Relaxed point defects in CaCd2 (Imma)

Each is one defect in a periodic cell, named by the atoms that it adds and removes. Nearby atoms may have rearranged, and its site needn't be the most stable one. Unless it was free, the lattice is the bulk crystal's, which may come from another functional.

One Ca vacancy (Ca15Cd32), relaxed in r2SCAN:
47
Lattice="0 -7.5646 -8.3964 9.8619 7.5646 0 19.7237 15.1291 16.7928" pbc="T T T"
Cd 9.862 0.354 -7.031
Cd 2.436 -4.187 -5.561
Cd 7.426 0.352 -5.563
Ca 4.931 -1.917 -4.537
Cd 7.365 -0.403 -2.807
Cd 12.359 4.133 -2.806
Cd 4.902 -0.39 -1.375
Cd 9.862 4.064 -1.439
Cd 14.822 4.119 -1.375
Ca 7.383 1.864 -0.352
Ca 7.412 5.647 0.332
Ca 12.311 5.647 0.332
Cd 4.929 3.395 1.391
Cd 9.862 3.401 1.36
Cd 14.791 7.899 1.39
Cd 19.724 7.893 1.361
Cd 7.404 3.404 2.798
Cd 12.32 3.404 2.798
Cd 12.298 7.917 2.834
Cd 17.266 7.89 2.799
Ca 9.862 5.718 3.85
Ca 14.793 5.647 3.859
Ca 14.825 9.43 4.535
Ca 19.724 9.429 4.498
Cd 12.359 7.162 5.589
Cd 17.27 7.196 5.562
Cd 17.271 11.662 5.562
Cd 22.176 11.662 5.562
Cd 9.862 7.228 6.958
Cd 14.822 7.175 7.021
Cd 19.724 11.654 6.985
Cd 24.625 11.684 7.021
Ca 12.341 9.429 8.044
Ca 17.255 9.429 8.062
Ca 17.274 13.211 8.73
Ca 22.173 13.211 8.73
Cd 19.724 10.939 9.763
Cd 14.795 10.959 9.787
Cd 24.656 15.464 9.787
Cd 17.288 10.942 11.232
Cd 22.182 15.455 11.195
Ca 19.724 13.14 12.249
Ca 24.622 16.994 12.932
Cd 22.177 14.761 13.959
Cd 27.088 19.262 13.987
Cd 19.724 14.768 15.38
Ca 22.192 16.994 16.459
